Relaxed structures from a DFT study of an O vacancy near the interface of amorphous HfO2 on amorphous InGaZn4O7

They can include metastable forms and reference structures, such as a clean host or a free molecule. Learned potentials proposed many of the starting structures, and made any amorphous part.

A periodic cell (Ga11Hf40In11O156Zn44, charge +1, net moment 1 μB), relaxed in HSE06:
262
Lattice="11 0 0 0 11 0 0 0 26.5684" pbc="T T T"
O 4.385 8.578 0.138
O 10.955 7.069 0.527
O 2.941 6.453 0.647
In 1.498 2.451 0.864
O 6.78 8.931 0.912
O 9.734 9.449 0.899
Zn 7.335 7.058 1.068
Zn 0.185 10.739 1.065
O 6.169 5.509 1.31
Zn 5.901 1.736 1.411
Zn 2.848 8.334 1.422
O 1.294 4.422 1.452
In 8.001 10.472 1.545
O 5.137 10.926 1.548
O 1.839 9.902 1.635
Zn 4.423 6.009 1.94
O 10.882 1.538 2.029
Zn 3.316 0.004 2.25
Zn 10.2 7.863 2.159
O 7.825 1.378 2.285
O 2.623 1.812 2.511
Zn 5.541 9.112 2.477
O 5.421 3.169 2.593
Ga 9.309 2.313 2.741
O 8.893 4.073 2.674
Zn 6.915 4.332 2.692
O 8.454 7.172 2.751
O 4.232 7.787 2.881
Zn 1.507 5.149 3.179
O 3.486 5.379 3.574
O 0.138 6.494 3.649
O 7.062 9.91 3.582
In 3.754 3.171 3.727
Zn 0.973 1.817 3.755
O 10.214 9.137 4.009
In 9.069 5.639 4.101
O 3.966 10.579 4.133
Zn 8.177 8.52 4.277
Zn 5.798 0.18 4.413
O 1.739 3.502 4.411
O 9.947 1.851 4.485
O 7.104 4.878 4.617
Ga 3.652 7.004 4.575
O 2.198 8.32 4.676
Ga 0.4 7.923 4.789
Zn 10.138 10.915 4.766
O 5.059 2.053 5.044
O 1.224 0.261 5.237
Ga 2.705 10.014 5.26
Zn 6.381 3.366 5.486
O 8.319 7.181 5.663
O 5.056 7.386 5.713
O 10.058 4.928 5.838
Zn 1.055 4.642 5.866
Zn 9.562 3.024 6.077
O 2.459 5.982 6.149
Zn 6.538 6.138 6.086
O 6.095 10.814 6.401
O 9.264 10.726 6.475
O 0.19 7.854 6.635
Ga 1.166 1.322 6.786
Zn 4.754 1.323 6.786
O 7.768 2.445 6.777
Zn 5.388 8.946 6.815
O 0.448 2.979 6.91
O 5.38 4.5 6.897
Ga 7.722 0.542 7.033
O 3.192 9.408 7.004
In 9.469 6.51 7.314
Zn 2.142 7.596 7.3
O 2.909 1.097 7.363
Zn 3.722 5.266 7.478
Zn 10.272 9.44 7.46
O 7.632 5.552 7.981
In 6.607 3.687 8.434
O 6.26 8.33 8.44
O 5.245 2.046 8.53
Ga 2.723 10.556 8.491
Zn 0.644 3.864 8.714
O 10.667 5.527 8.709
O 0.887 9.975 8.652
O 7.606 0.275 8.819
O 3.373 6.959 8.754
O 9.339 8.348 8.806
O 2.614 4.185 8.905
Zn 3.39 2.446 9.275
Ga 0.365 0.842 9.437
In 6.792 6.511 9.623
Zn 5.72 0.6 9.726
Zn 4.573 8.301 9.672
O 4.157 10.231 9.658
O 10.733 2.529 9.766
O 2.165 0.923 9.889
In 7.649 9.384 9.861
O 5.35 4.994 10.031
O 10.032 0.012 10.374
Zn 8.305 1.4 10.427
O 7.399 3.186 10.402
In 3.282 5.598 10.412
Ga 10.322 5.979 10.425
In 10.802 9.044 10.37
O 8.489 6.151 10.88
O 0.59 7.232 10.878
O 6.239 8.057 10.94
O 4.162 2.168 11.091
O 6.93 0.059 11.166
Zn 5.613 3.462 11.384
O 8.956 8.942 11.532
In 3.33 0.049 11.582
Zn 8.505 4.304 11.634
O 3.747 7.358 11.562
Zn 10.792 2.635 11.72
O 10.527 4.601 11.662
O 1.528 9.909 11.87
O 2.439 4.748 12.141
Zn 2.024 8.054 12.089
O 9.093 1.693 12.323
Zn 9.369 10.723 12.281
Zn 2.784 2.744 12.407
Zn 8.283 7.421 12.535
Ga 5.175 8.038 12.595
O 4.739 9.834 12.617
O 1.05 1.903 12.953
Zn 6.39 10.86 13.003
Zn 0.6 5.461 13.087
O 5.167 4.05 13.211
O 6.531 7.046 13.417
O 3.717 0.993 13.476
O 8.216 4.157 13.55
O 1.428 7.17 13.682
Zn 1.027 10.911 13.694
Zn 3.511 5.016 13.802
O 6.568 1.671 13.854
Ga 8.293 2.337 13.905
O 9.559 6.691 13.864
O 10.194 10.015 13.877
Zn 6.524 5.123 13.975
Zn 10.746 8.153 14.306
O 7.174 9.607 14.296
O 2.94 3.2 14.429
O 10.938 4.307 14.626
O 4.499 8.162 14.617
Zn 4.065 10.293 14.608
Hf 4.814 2.249 14.716
O 2.183 9.744 14.858
Hf 1.108 2.703 14.993
O 9.333 1.562 15.205
Hf 9.283 5.295 15.345
Hf 2.562 7.734 15.382
Hf 8.75 10.336 15.398
O 3.043 5.773 15.506
Hf 6.519 7.862 15.52
O 0.977 0.86 15.577
O 7.275 5.92 15.618
O 4.763 0.691 16.021
O 5.058 3.79 16.062
O 0.633 7.92 16.105
O 8.474 8.358 16.117
O 8.187 3.78 16.215
O 7.545 0.474 16.559
O 10.27 9.991 16.619
O 1.794 3.318 16.811
Hf 1.32 10.285 16.86
O 5.381 6.584 17
O 5.843 9.117 16.97
O 9.816 6.031 17.137
O 2.908 8.766 17.143
Hf 8.731 2.096 17.228
Hf 3.348 4.635 17.191
Hf 6.584 4.723 17.374
Hf 10.119 8.031 17.47
Hf 5.845 0.074 17.672
O 1.931 0.712 18.064
O 10.229 3.51 18.06
Hf 4.47 7.924 18.173
O 10.135 1.027 18.298
O 7.227 2.861 18.32
O 2.983 6.248 18.367
Hf 0.884 2.304 18.518
O 4.879 4.27 18.517
O 0.373 9.366 18.617
O 7.666 5.806 18.739
O 8.764 8.652 18.919
O 7.468 0.269 19.02
O 4.723 9.874 18.954
O 5.079 1.48 19.208
O 2.313 3.809 19.19
Hf 9.536 5.098 19.197
O 0.284 6.841 19.33
Hf 9.333 10.601 19.569
O 5.619 7.427 19.83
Hf 4.174 3.218 20.097
Hf 1.822 5.668 20.111
Hf 7.185 1.971 20.318
Hf 7.65 7.683 20.295
O 8.633 3.614 20.376
Hf 1.053 8.76 20.376
O 0.613 1.991 20.517
O 2.379 10.302 20.558
Hf 4.338 10.955 20.551
O 10.924 4.659 20.731
O 2.712 7.552 20.683
O 8.959 1.105 20.849
O 8.96 6.385 20.931
O 10.852 10.321 21.039
O 5.881 3.394 21.113
O 3.313 1.653 21.169
O 3.547 4.962 21.199
O 8.331 9.498 21.28
O 6.135 0.502 21.432
Hf 9.99 2.717 21.572
Hf 4.679 7.363 21.671
Hf 1.564 0.703 21.831
O 4.691 9.425 21.887
O 10.938 7.957 22.055
O 6.692 7.97 22.16
O 1.382 5.899 22.32
Hf 10.198 5.872 22.467
O 5.734 5.864 22.641
O 7.831 2.507 22.67
Hf 6.563 10.024 22.719
Hf 9.865 9.833 22.838
O 10.829 1.13 22.943
O 1.714 3.222 22.977
Hf 6.526 4.045 22.973
O 1.602 9.699 22.98
Hf 2.936 4.645 23.145
O 10.278 3.917 23.194
O 8.256 5.459 23.433
O 3.556 7.243 23.36
Hf 1.531 7.684 23.435
O 4.606 3.457 23.637
O 8.263 10.849 23.561
O 2.367 0.961 23.765
O 8.829 8.232 23.773
Hf 7.095 7.053 24.085
O 5.71 0.561 24.232
Hf 0.517 2.44 24.498
O 10.959 6.696 24.458
O 6.033 8.863 24.505
Hf 7.74 1.477 24.645
O 10.768 9.642 24.729
Hf 4.046 1.85 24.851
Zn 9.117 4.11 24.887
O 2.461 5.641 24.864
O 7.164 3.543 24.964
Hf 1.826 10.406 24.961
O 9.524 2.062 25.108
O 5.589 6.094 25.254
O 2.147 8.396 25.255
Hf 3.897 7.134 25.461
O 2.375 2.865 25.599
Hf 9.856 8.057 25.62
O 10.962 4.081 25.722
O 3.645 10.987 25.755
O 8.192 6.969 25.892
O 0.82 0.83 26.056
Hf 5.536 10.149 26.063
O 7.252 0.36 26.317
Zn 5.888 4.364 26.253
O 5.091 2.564 26.378
Hf 1.087 5.587 26.39

A periodic cell (Ga11Hf40In11O156Zn44), relaxed in HSE06:
262
Lattice="11 0 0 0 11 0 0 0 26.5684" pbc="T T T"
O 4.383 8.599 0.134
O 10.948 7.08 0.518
O 2.945 6.466 0.656
In 1.483 2.458 0.897
O 6.771 8.949 0.915
O 9.723 9.462 0.882
Zn 7.325 7.075 1.074
Zn 0.17 10.755 1.079
O 6.158 5.526 1.316
Zn 5.889 1.761 1.425
Zn 2.855 8.352 1.44
O 1.293 4.438 1.457
O 5.136 10.95 1.536
O 1.851 9.933 1.578
In 7.995 10.486 1.554
Zn 4.42 6.031 1.979
O 10.879 1.544 2.051
Zn 3.31 0.031 2.249
Zn 10.189 7.873 2.156
O 7.817 1.398 2.287
O 2.608 1.83 2.546
Zn 5.534 9.136 2.49
O 5.39 3.201 2.588
O 8.889 4.083 2.673
Zn 6.907 4.339 2.696
O 8.441 7.185 2.747
Ga 9.307 2.322 2.762
O 4.221 7.815 2.888
Zn 1.494 5.175 3.187
O 3.472 5.424 3.616
O 0.128 6.523 3.614
O 7.061 9.929 3.575
Zn 0.975 1.84 3.832
In 3.742 3.203 3.755
O 10.21 9.161 3.958
In 9.06 5.654 4.106
O 3.974 10.602 4.109
Zn 8.181 8.542 4.287
Zn 5.801 0.216 4.405
O 1.731 3.561 4.408
O 9.945 1.859 4.5
O 7.098 4.868 4.613
Ga 3.619 7.053 4.62
O 2.184 8.374 4.647
Ga 0.396 7.948 4.76
Zn 10.164 10.917 4.782
O 5.047 2.075 5.054
O 1.225 0.287 5.282
Ga 2.717 10.055 5.263
Zn 6.388 3.366 5.51
O 8.281 7.179 5.647
O 5.075 7.41 5.689
O 10.064 4.961 5.833
Zn 1.082 4.678 5.909
Zn 9.602 3.057 6.095
Zn 6.525 6.143 6.068
O 2.428 6.089 6.245
O 6.127 10.855 6.378
O 9.252 10.656 6.456
O 0.103 7.847 6.564
Zn 5.416 8.994 6.748
Zn 4.713 1.298 6.782
O 7.796 2.458 6.769
Ga 1.049 1.24 6.943
O 0.484 3.006 6.893
O 5.37 4.534 6.897
O 3.334 9.468 6.95
Ga 7.759 0.555 7.016
In 9.461 6.542 7.307
O 2.892 1.113 7.42
Zn 3.705 5.294 7.499
Zn 2.025 7.697 7.503
Zn 10.363 9.46 7.493
O 7.644 5.535 7.992
In 6.588 3.682 8.431
O 6.362 8.355 8.368
O 5.26 2.037 8.514
Ga 2.701 10.502 8.495
O 1.218 9.31 8.617
Zn 0.636 3.882 8.701
O 10.677 5.561 8.716
O 7.655 0.294 8.808
O 9.393 8.338 8.797
O 2.62 4.165 8.901
O 3.421 6.966 8.868
Zn 3.328 2.361 9.214
Ga 0.267 0.942 9.251
Zn 4.665 8.356 9.468
In 6.788 6.484 9.618
O 4.188 10.239 9.636
Zn 5.734 0.574 9.686
O 10.688 2.589 9.798
In 7.73 9.371 9.807
O 2.062 0.786 9.885
O 5.356 4.954 10.02
O 10.132 10.928 10.281
Zn 8.286 1.395 10.426
O 7.378 3.165 10.411
In 3.297 5.538 10.446
Ga 10.307 5.954 10.442
In 10.955 9 10.357
O 8.465 6.151 10.892
O 6.101 8.016 10.864
O 4.11 2.118 11.043
O 0.584 7.153 10.995
O 6.932 0.004 11.133
Zn 5.58 3.402 11.359
O 8.976 8.914 11.498
In 3.309 0.001 11.551
Zn 8.471 4.29 11.631
Zn 10.814 2.623 11.723
O 10.461 4.579 11.692
O 1.57 9.788 11.897
O 3.732 6.938 12.049
O 2.322 4.624 12.082
Zn 2.072 7.952 12.168
Zn 9.429 10.682 12.211
O 9.104 1.637 12.287
Zn 2.767 2.691 12.394
Zn 8.32 7.421 12.545
Ga 5.182 7.974 12.563
O 4.702 9.755 12.589
O 1.036 1.848 12.971
Zn 6.361 10.81 12.96
Zn 0.561 5.45 13.081
O 5.157 4.039 13.174
O 6.556 7.06 13.418
O 3.728 0.955 13.456
O 8.197 4.126 13.555
Zn 3.493 5.117 13.635
Zn 1.028 10.889 13.704
O 6.552 1.644 13.797
O 1.387 7.13 13.768
Ga 8.28 2.298 13.855
O 9.558 6.682 13.885
O 10.194 10.002 13.861
Zn 6.507 5.115 13.961
Zn 10.748 8.149 14.332
O 7.155 9.612 14.297
O 2.959 3.214 14.399
O 10.929 4.282 14.643
Zn 4.07 10.274 14.612
Hf 4.812 2.253 14.682
O 4.512 8.216 14.726
O 2.174 9.737 14.876
Hf 1.139 2.707 14.982
O 9.299 1.543 15.182
Hf 9.277 5.279 15.35
O 3.094 5.77 15.445
Hf 2.573 7.727 15.416
Hf 8.739 10.347 15.371
Hf 6.506 7.864 15.526
O 0.975 0.874 15.596
O 7.264 5.913 15.61
O 4.77 0.702 16.015
O 5.092 3.78 16.044
O 8.472 8.364 16.106
O 8.19 3.782 16.233
O 0.641 7.955 16.153
O 7.539 0.471 16.56
O 10.251 10.01 16.608
O 1.823 3.323 16.807
Hf 1.303 10.286 16.863
O 5.379 6.576 17.015
O 5.871 9.111 17.012
Hf 3.376 4.641 17.128
O 9.813 6.042 17.135
Hf 8.726 2.087 17.22
O 2.899 8.779 17.181
Hf 6.587 4.722 17.371
Hf 10.089 8.05 17.459
Hf 5.843 0.077 17.669
O 1.926 0.71 18.075
O 10.239 3.518 18.054
Hf 4.47 7.932 18.183
O 10.133 1.04 18.3
O 7.231 2.857 18.324
O 2.973 6.234 18.322
Hf 0.893 2.312 18.515
O 4.875 4.264 18.499
O 0.317 9.402 18.636
O 7.668 5.807 18.742
O 8.742 8.662 18.917
O 7.472 0.276 19.021
O 4.72 9.884 18.962
O 5.077 1.486 19.211
O 2.308 3.802 19.207
Hf 9.536 5.096 19.191
O 0.302 6.869 19.34
Hf 9.343 10.606 19.567
O 5.623 7.429 19.834
Hf 4.171 3.225 20.086
Hf 1.837 5.677 20.084
Hf 7.187 1.975 20.317
Hf 7.65 7.688 20.297
O 8.636 3.619 20.373
Hf 1.05 8.76 20.364
O 0.616 1.995 20.519
O 2.738 7.567 20.633
O 2.378 10.305 20.557
Hf 4.335 10.964 20.554
O 10.931 4.67 20.722
O 8.962 1.11 20.851
O 8.97 6.396 20.924
O 10.859 10.332 21.049
O 5.879 3.402 21.108
O 3.311 1.659 21.177
O 3.557 4.986 21.183
O 8.336 9.503 21.283
O 6.136 0.508 21.432
Hf 9.995 2.722 21.57
Hf 4.675 7.378 21.668
Hf 1.563 0.701 21.834
O 4.688 9.436 21.894
O 10.941 7.981 22.056
O 6.689 7.981 22.16
O 1.39 5.932 22.305
Hf 10.213 5.879 22.455
O 5.725 5.875 22.641
O 7.83 2.519 22.668
Hf 6.562 10.035 22.725
Hf 9.857 9.848 22.836
O 10.832 1.152 22.942
O 1.733 3.268 23.011
Hf 6.527 4.058 22.968
O 1.628 9.717 22.994
Hf 2.957 4.691 23.138
O 10.282 3.933 23.184
O 8.254 5.476 23.424
O 3.546 7.245 23.357
Hf 1.521 7.707 23.446
O 4.608 3.477 23.641
O 8.261 10.87 23.559
O 2.344 0.989 23.78
O 8.817 8.255 23.777
Hf 7.091 7.064 24.086
O 5.71 0.577 24.232
O 10.95 6.71 24.448
Hf 0.53 2.454 24.506
O 6.032 8.878 24.504
Hf 7.738 1.495 24.649
O 10.773 9.644 24.718
Hf 4.038 1.876 24.857
Zn 9.122 4.126 24.877
O 2.459 5.652 24.871
O 7.166 3.564 24.961
Hf 1.826 10.422 24.982
O 9.525 2.081 25.1
O 5.584 6.11 25.254
O 2.144 8.406 25.264
Hf 3.891 7.149 25.471
O 2.377 2.867 25.638
Hf 9.848 8.071 25.621
O 3.648 0.007 25.748
O 10.963 4.098 25.718
O 8.185 6.981 25.892
O 0.805 0.845 26.06
Hf 5.538 10.168 26.066
O 7.263 0.367 26.312
Zn 5.889 4.385 26.257
O 5.104 2.578 26.372
Hf 1.09 5.598 26.399

A periodic cell (Ga11Hf40In11O157Zn44), relaxed in r2SCAN:
263
Lattice="11 0 0 0 11 0 0 0 26.5684" pbc="T T T"
O 4.366 8.581 0.182
O 10.928 7.096 0.556
O 2.904 6.433 0.721
In 1.43 2.497 0.845
O 6.748 8.941 0.942
O 9.697 9.483 0.865
Zn 7.327 7.082 1.124
Zn 0.159 10.743 1.064
O 6.171 5.515 1.323
Zn 5.868 1.792 1.466
O 1.181 4.452 1.487
Zn 2.865 8.333 1.514
O 5.169 10.965 1.536
O 1.858 9.932 1.55
In 7.967 10.493 1.603
O 10.847 1.537 2.033
Zn 4.423 5.929 2.007
Zn 3.328 0.05 2.161
Zn 10.136 7.939 2.175
O 7.784 1.427 2.342
O 2.615 1.87 2.465
Zn 5.52 9.084 2.547
O 5.334 3.27 2.581
O 8.886 4.098 2.683
Zn 6.915 4.329 2.71
Ga 9.298 2.336 2.808
O 8.415 7.239 2.784
O 4.245 7.697 2.926
Zn 1.519 5.474 2.998
O 3.34 5.319 3.643
O 0.108 6.572 3.61
O 7.049 9.914 3.586
Zn 1.018 1.726 3.69
In 3.742 3.113 3.833
O 10.245 9.197 3.91
O 4.024 10.551 4.003
In 9.048 5.701 4.11
Zn 5.834 0.212 4.389
O 10.004 1.896 4.534
Zn 8.243 8.705 4.487
O 7.095 4.89 4.622
O 2.206 8.323 4.557
Ga 3.592 6.969 4.679
Ga 0.405 7.999 4.758
Zn 10.204 10.951 4.795
O 5.157 2.014 5.032
O 1.955 2.986 4.977
O 1.286 0.221 5.072
Ga 2.756 10.004 5.154
Zn 6.435 3.358 5.495
O 8.303 7.193 5.673
O 5.053 7.349 5.74
O 10.12 4.979 5.808
Zn 1.114 4.614 5.912
Zn 9.601 3.086 6.146
Zn 6.557 6.142 6.114
O 8.944 10.384 6.142
O 2.427 6.069 6.228
O 6.054 10.817 6.396
Ga 1.352 1.566 6.465
O 0.141 7.952 6.568
O 7.811 2.426 6.747
Zn 5.375 8.974 6.741
Zn 4.752 1.299 6.778
Ga 7.729 0.5 6.941
O 5.377 4.495 6.879
O 3.307 9.488 6.876
O 0.404 3.047 7.044
In 9.511 6.611 7.318
O 2.927 1.177 7.369
Zn 10.341 9.629 7.399
Zn 3.744 5.304 7.494
Zn 2.03 7.693 7.54
O 0.273 0.377 7.599
O 7.661 5.546 7.967
O 6.373 8.354 8.343
In 6.62 3.672 8.425
Ga 2.639 10.528 8.415
O 5.276 2.039 8.515
O 10.711 5.632 8.744
O 9.449 8.436 8.733
O 7.726 0.3 8.754
Zn 0.653 3.942 8.777
O 3.506 6.929 8.827
O 1.457 9.134 8.808
O 2.629 4.182 8.892
Zn 3.345 2.384 9.188
Ga 0.25 0.995 9.337
Zn 4.647 8.403 9.438
Zn 5.761 0.557 9.633
In 6.754 6.493 9.596
O 4.188 10.289 9.562
O 2.049 0.833 9.807
O 10.657 2.632 9.821
In 7.75 9.373 9.775
O 5.366 4.928 10.023
In 10.985 8.997 10.315
O 10.139 10.934 10.33
Zn 8.302 1.387 10.413
O 7.39 3.152 10.415
In 3.312 5.545 10.448
Ga 10.292 5.974 10.476
O 6.062 8.031 10.847
O 8.441 6.163 10.882
O 4.087 2.131 11.032
O 6.929 0.008 11.092
O 0.56 7.156 11.078
Zn 5.589 3.382 11.357
In 3.327 0.019 11.497
O 8.968 8.906 11.487
Zn 8.439 4.303 11.634
O 10.435 4.588 11.716
Zn 10.783 2.647 11.763
O 1.591 9.827 11.916
O 2.301 4.622 12.076
O 3.72 6.924 12.083
Zn 2.079 7.987 12.178
Zn 9.447 10.668 12.217
O 9.095 1.624 12.29
Zn 2.75 2.692 12.389
Zn 8.31 7.433 12.544
Ga 5.178 7.978 12.557
O 4.708 9.767 12.57
Zn 6.383 10.8 12.931
O 1.023 1.853 12.974
Zn 0.582 5.466 13.067
O 5.148 4.035 13.161
O 3.709 0.965 13.445
O 6.554 7.051 13.406
O 8.188 4.127 13.558
Zn 3.491 5.138 13.618
Zn 1.053 10.895 13.688
O 6.543 1.634 13.777
O 1.395 7.139 13.774
Ga 8.273 2.293 13.854
O 9.546 6.691 13.88
O 10.213 9.998 13.864
Zn 6.488 5.111 13.961
Zn 10.751 8.147 14.32
O 7.159 9.603 14.275
O 2.954 3.23 14.394
O 10.937 4.295 14.635
Zn 4.076 10.283 14.58
Hf 4.805 2.251 14.672
O 4.517 8.227 14.714
O 2.183 9.746 14.88
Hf 1.139 2.716 14.988
O 9.309 1.541 15.177
Hf 9.278 5.278 15.335
O 3.107 5.775 15.439
Hf 2.581 7.734 15.417
Hf 8.741 10.345 15.357
Hf 6.503 7.859 15.52
O 0.978 0.878 15.604
O 7.257 5.907 15.605
O 4.764 0.698 16.009
O 5.1 3.777 16.036
O 8.463 8.363 16.105
O 8.199 3.774 16.23
O 0.641 7.961 16.152
O 7.533 0.469 16.543
O 10.241 10.016 16.615
O 1.837 3.327 16.818
Hf 1.302 10.284 16.861
O 5.368 6.565 17.016
O 5.87 9.103 17.009
Hf 3.388 4.649 17.123
O 9.81 6.037 17.123
Hf 8.73 2.076 17.216
O 2.896 8.773 17.192
Hf 6.595 4.712 17.369
Hf 10.082 8.044 17.452
Hf 5.839 0.07 17.661
O 1.936 0.698 18.086
O 10.247 3.519 18.062
Hf 4.465 7.918 18.194
O 10.139 1.034 18.302
O 7.231 2.845 18.322
O 2.971 6.226 18.34
Hf 0.9 2.304 18.521
O 4.88 4.258 18.504
O 0.315 9.386 18.642
O 7.674 5.798 18.741
O 8.738 8.646 18.921
O 7.477 0.262 19.012
O 4.724 9.872 18.968
O 5.079 1.479 19.213
O 2.301 3.788 19.242
Hf 9.554 5.104 19.188
O 0.281 6.832 19.34
Hf 9.347 10.592 19.562
O 5.615 7.406 19.845
Hf 4.175 3.215 20.09
Hf 1.829 5.656 20.107
Hf 7.19 1.964 20.312
Hf 7.643 7.677 20.308
O 8.636 3.613 20.373
Hf 1.046 8.747 20.373
O 0.612 1.977 20.522
O 2.375 10.291 20.556
Hf 4.337 10.95 20.56
O 10.926 4.657 20.747
O 2.726 7.551 20.657
O 8.964 1.095 20.852
O 8.958 6.384 20.947
O 5.885 3.391 21.115
O 10.859 10.315 21.058
O 3.315 1.649 21.187
O 3.571 4.99 21.207
O 8.33 9.49 21.29
O 6.143 0.496 21.438
Hf 9.989 2.718 21.572
Hf 4.669 7.347 21.685
Hf 1.567 0.69 21.838
O 4.68 9.419 21.901
O 10.938 7.96 22.074
O 6.683 7.965 22.178
O 1.39 5.91 22.335
Hf 10.201 5.871 22.478
O 7.85 2.51 22.676
O 5.733 5.854 22.663
Hf 6.554 10.02 22.735
Hf 9.853 9.837 22.844
O 10.826 1.124 22.948
O 1.73 3.237 22.97
Hf 6.531 4.035 22.98
O 1.649 9.696 23.007
O 10.29 3.912 23.207
Hf 2.954 4.659 23.157
O 3.558 7.243 23.391
O 8.262 5.458 23.454
Hf 1.53 7.692 23.462
O 4.613 3.448 23.643
O 8.257 10.855 23.568
O 2.343 0.974 23.793
O 8.82 8.229 23.786
Hf 7.083 7.048 24.107
O 5.705 0.562 24.242
Hf 0.53 2.433 24.482
O 10.954 6.687 24.498
O 6.029 8.86 24.53
Hf 7.742 1.473 24.669
O 10.771 9.639 24.726
Hf 4.049 1.855 24.869
Zn 9.119 4.102 24.893
O 2.458 5.632 24.895
O 7.165 3.545 24.982
Hf 1.828 10.402 25.002
O 9.532 2.058 25.108
O 5.57 6.089 25.276
O 2.131 8.38 25.295
Hf 3.88 7.128 25.514
O 2.38 2.879 25.602
Hf 9.828 8.078 25.647
O 10.962 4.067 25.741
O 3.646 10.991 25.78
O 8.164 6.985 25.921
O 0.803 0.84 26.061
Hf 5.542 10.149 26.092
O 7.276 0.349 26.325
Zn 5.896 4.372 26.275
O 5.101 2.571 26.391
Hf 1.042 5.62 26.376
